Relaxed structures: Fm-3m SrF2(111) on R-3c Al2O3(01-12)

5 cells of SrF2(111) on 3 of Al2O3(01-12), with [1-21] along [20-2-1]; the film is strained by +4.8% and −3.6% in the plane and −0.2% along its normal. The learned potential PET-MAD placed the film on the substrate, for up to three pairs of terminations. DFT then relaxed up to 6 Å on each side of the interface, with the rest of the substrate held and the rest of the film rigid, and the same atoms of each slab alone.

The interface (60 Al, 60 F, 90 O and 30 Sr atoms), relaxed in r2SCAN+rVV10:
240
Lattice="4.7491 5.1145 0 -9.4981 5.1145 0 0 0 50.4" pbc="T T F"
O -1.608 1.017 7.267
O -5.515 3.575 7.269
O -0.766 3.575 7.269
O -6.357 6.132 7.267
O -1.608 6.132 7.267
O -5.515 8.689 7.269
Al -0.135 0.123 7.676
Al -2.239 2.68 7.676
Al -4.884 5.237 7.676
Al -0.135 5.237 7.676
Al -6.988 7.795 7.676
Al -2.239 7.795 7.676
O 0.93 1.597 8.182
O -3.304 4.154 8.182
O 1.445 4.154 8.182
O -3.819 6.712 8.182
O 0.93 6.712 8.182
O -3.304 9.268 8.182
Al -4.731 3.032 8.958
Al 0.019 3.032 8.958
Al -7.141 5.589 8.957
Al -2.392 5.589 8.957
Al 2.357 5.589 8.957
Al -4.731 8.146 8.958
O -1.639 2.291 9.406
O -5.484 4.849 9.407
O -0.735 4.849 9.407
O 4.014 4.849 9.407
O -6.388 7.406 9.406
O -1.639 7.406 9.406
O -4.013 3.118 10.684
O 0.736 3.118 10.684
O -7.86 5.676 10.683
O -3.111 5.676 10.683
O 1.638 5.676 10.683
O -4.013 8.232 10.684
Al -2.373 2.348 11.069
Al -4.75 4.905 11.07
Al -0.001 4.905 11.07
Al -7.122 7.462 11.069
Al -2.373 7.463 11.069
Al -4.75 10.02 11.07
O -0.92 1.233 11.777
O -6.203 3.791 11.777
O -1.454 3.791 11.777
O 3.295 3.791 11.777
O -5.669 6.348 11.777
O -0.92 6.348 11.777
Al -4.749 2.676 12.485
Al 0 2.676 12.485
Al -7.124 5.233 12.485
Al -2.375 5.233 12.485
Al 2.375 5.233 12.485
Al -4.749 7.79 12.485
O -3.102 1.909 12.84
O 1.647 1.909 12.84
O -4.022 4.466 12.84
O 0.727 4.466 12.84
O -3.102 7.023 12.84
O -4.022 9.58 12.84
O -0.727 2.763 14.185
O -6.396 5.32 14.185
O -1.647 5.32 14.185
O 3.102 5.32 14.185
O -5.476 7.878 14.185
O -0.727 7.878 14.185
Al -2.374 1.996 14.541
Al -4.749 4.553 14.541
Al 0 4.553 14.541
Al -7.124 7.11 14.541
Al -2.374 7.11 14.541
Al -4.749 9.668 14.541
O -3.295 3.438 15.249
O 1.454 3.438 15.249
O -8.578 5.995 15.249
O -3.829 5.995 15.249
O 0.92 5.995 15.249
O -3.295 8.553 15.249
Al 0 2.323 15.957
Al -7.124 4.881 15.957
Al -2.374 4.881 15.957
Al 2.374 4.881 15.957
Al -4.749 7.438 15.957
Al 0 7.438 15.957
O -1.647 1.556 16.312
O -5.476 4.113 16.312
O -0.727 4.113 16.312
O -6.396 6.671 16.312
O -1.647 6.671 16.312
O -5.476 9.228 16.312
O -4.022 2.411 17.657
O 0.727 2.411 17.657
O -7.851 4.968 17.657
O -3.102 4.968 17.657
O 1.647 4.968 17.657
O -4.022 7.525 17.657
Al -2.375 1.643 18.012
Al -4.749 4.201 18.012
Al 0 4.201 18.012
Al -7.124 6.758 18.012
Al -2.374 6.758 18.012
Al -4.749 9.315 18.012
O -0.924 0.524 18.71
O -1.458 3.089 18.701
O -5.666 5.641 18.719
O -0.918 5.645 18.718
O -6.203 8.2 18.715
O -1.455 8.198 18.718
Al -0.004 1.968 19.399
Al -7.127 4.519 19.431
Al -2.379 4.53 19.426
Al 2.383 4.527 19.428
Al -4.737 7.083 19.424
Al -0.009 7.091 19.442
O -4.019 3.753 19.809
O 0.735 3.76 19.796
O -7.853 6.319 19.787
O -3.094 6.321 19.809
O 1.625 6.303 19.809
O -4.018 8.869 19.811
O -0.79 2.034 21.034
O -6.407 4.583 21.12
O -1.627 4.602 21.097
O 3.087 4.593 21.13
O -5.452 7.152 21.099
O -0.729 7.175 21.151
Al -4.767 3.832 21.531
Al 0.038 3.898 21.493
Al -7.094 6.397 21.478
Al -2.372 6.406 21.541
Al 2.319 6.385 21.523
Al -4.761 8.925 21.536
O 1.46 2.703 22.208
O -8.597 5.291 22.198
O -3.828 5.256 22.227
O -3.327 2.71 22.283
O 0.951 5.29 22.324
O -3.297 7.828 22.337
Al -0.089 1.649 22.644
Al -2.288 4.178 22.82
Al 2.454 4.167 22.906
Al -7.105 4.26 22.923
Al -4.808 6.714 22.891
Al -0.094 6.786 22.984
O -0.668 3.323 23.153
O -6.414 5.946 23.182
O -1.633 5.889 23.251
O 3.226 5.899 23.291
O -5.506 8.425 23.265
O -5.583 3.36 23.39
F -2.567 3.887 24.519
F -7.948 4.463 24.618
F -4.379 6.227 24.643
F 1.935 3.914 24.701
F 0.319 6.517 24.774
Sr -0.348 4.249 25.425
Sr -6.659 6.585 25.528
Sr -2.633 7.432 25.541
Sr 3.833 5.244 25.607
Sr -4.077 3.448 25.993
F 0.525 2.006 26.209
F -5.011 8.184 26.477
F -6.171 4.309 26.584
F -2.292 5.261 26.618
F -2.583 1.634 26.671
F 0.082 4.457 27.976
F -6.69 6.567 28.109
F -2.776 7.522 28.127
F 3.903 5.37 28.167
F -3.852 3.478 28.357
Sr 0.621 2.098 28.935
Sr -2.177 5.175 29.027
Sr 1.646 6.166 28.981
Sr -5.029 8.197 28.972
Sr -6.064 4.182 29.052
F -1.578 2.804 29.826
F 2.221 3.827 29.826
F -8.227 4.85 29.826
F -4.428 5.873 29.826
F -0.628 6.896 29.826
F 0.656 2.069 31.485
F -5.993 4.115 31.485
F -2.194 5.138 31.485
F 1.606 6.161 31.485
F -5.043 8.207 31.485
Sr -1.569 2.779 32.319
Sr 2.23 3.801 32.319
Sr -8.218 4.824 32.319
Sr -4.418 5.847 32.319
Sr -0.619 6.87 32.319
F -3.794 3.486 33.154
F 0.005 4.509 33.154
F 3.804 5.532 33.154
F -6.644 6.555 33.154
F -2.845 7.578 33.154
F -1.56 2.751 34.812
F 2.239 3.774 34.812
F -8.209 4.797 34.812
F -4.41 5.82 34.812
F -0.611 6.843 34.812
Sr -3.785 3.46 35.647
Sr 0.014 4.483 35.647
Sr 3.813 5.506 35.647
Sr -6.635 6.529 35.647
Sr -2.836 7.552 35.647
F 0.638 2.122 36.482
F -6.011 4.168 36.482
F -2.211 5.191 36.482
F 1.588 6.214 36.482
F -5.061 8.26 36.482
F -3.777 3.433 38.14
F 0.023 4.456 38.14
F 3.822 5.479 38.14
F -6.626 6.502 38.14
F -2.827 7.525 38.14
Sr 0.647 2.095 38.976
Sr -6.002 4.141 38.976
Sr -2.203 5.163 38.976
Sr 1.596 6.186 38.976
Sr -5.052 8.232 38.976
F -1.577 2.803 39.816
F 2.223 3.826 39.816
F -8.225 4.849 39.816
F -4.426 5.872 39.816
F -0.627 6.894 39.816
F 0.668 2.046 41.448
F -5.98 4.092 41.448
F -2.181 5.115 41.448
F 1.618 6.138 41.448
F -5.031 8.184 41.448
Sr -1.557 2.755 42.283
Sr 2.242 3.777 42.283
Sr -8.206 4.8 42.283
Sr -4.407 5.823 42.283
Sr -0.608 6.846 42.283
F -3.772 3.43 43.099
F 0.028 4.453 43.099
F 3.827 5.476 43.099
F -6.621 6.498 43.099
F -2.822 7.521 43.099

The strained slab of Fm-3m SrF2(111) alone (60 F and 30 Sr atoms), relaxed in r2SCAN+rVV10:
90
Lattice="4.7491 5.1145 0 -9.4981 5.1145 0 0 0 32" pbc="T T F"
F -1.596 2.817 6.881
F 2.202 3.841 6.882
F -8.244 4.857 6.883
F -4.447 5.888 6.881
F -0.647 6.905 6.882
Sr -3.812 3.487 7.701
Sr -0.015 4.514 7.699
Sr 3.785 5.534 7.701
Sr -6.663 6.556 7.7
Sr -2.864 7.582 7.698
F 0.611 2.153 8.537
F -6.036 4.201 8.538
F -2.238 5.223 8.537
F 1.563 6.248 8.537
F -5.088 8.294 8.537
F -3.797 3.445 10.168
F 0.002 4.469 10.166
F 3.801 5.49 10.168
F -6.647 6.513 10.167
F -2.849 7.537 10.167
Sr 0.625 2.108 11.01
Sr -6.024 4.153 11.01
Sr -2.225 5.178 11.009
Sr 1.575 6.199 11.01
Sr -5.074 8.245 11.011
F -1.599 2.815 11.846
F 2.2 3.838 11.846
F -8.248 4.86 11.846
F -4.449 5.883 11.846
F -0.649 6.906 11.846
F 0.635 2.08 13.504
F -6.014 4.126 13.504
F -2.215 5.149 13.504
F 1.585 6.172 13.504
F -5.064 8.217 13.504
Sr -1.59 2.789 14.339
Sr 2.209 3.812 14.339
Sr -8.239 4.835 14.339
Sr -4.439 5.858 14.339
Sr -0.64 6.881 14.339
F -3.815 3.497 15.174
F -0.016 4.52 15.174
F 3.783 5.543 15.174
F -6.665 6.565 15.174
F -2.865 7.588 15.174
F -1.581 2.762 16.832
F 2.218 3.785 16.832
F -8.23 4.808 16.832
F -4.431 5.831 16.832
F -0.632 6.853 16.832
Sr -3.806 3.471 17.667
Sr -0.007 4.494 17.667
Sr 3.792 5.517 17.667
Sr -6.656 6.54 17.667
Sr -2.856 7.563 17.667
F 0.617 2.133 18.502
F -6.032 4.179 18.502
F -2.232 5.202 18.502
F 1.567 6.224 18.502
F -5.082 8.27 18.502
F -3.797 3.444 20.16
F 0.002 4.467 20.16
F 3.801 5.49 20.16
F -6.647 6.513 20.16
F -2.848 7.535 20.16
Sr 0.626 2.105 20.996
Sr -6.023 4.151 20.996
Sr -2.224 5.174 20.996
Sr 1.575 6.197 20.996
Sr -5.073 8.243 20.996
F -1.598 2.813 21.835
F 2.202 3.836 21.835
F -8.246 4.859 21.835
F -4.447 5.882 21.835
F -0.648 6.905 21.835
F 0.647 2.057 23.467
F -6.001 4.103 23.467
F -2.202 5.126 23.467
F 1.597 6.149 23.467
F -5.051 8.194 23.467
Sr -1.578 2.765 24.303
Sr 2.221 3.788 24.303
Sr -8.227 4.811 24.303
Sr -4.428 5.834 24.303
Sr -0.629 6.857 24.303
F -3.793 3.44 25.119
F 0.007 4.463 25.119
F 3.806 5.486 25.119
F -6.642 6.509 25.119
F -2.843 7.532 25.119
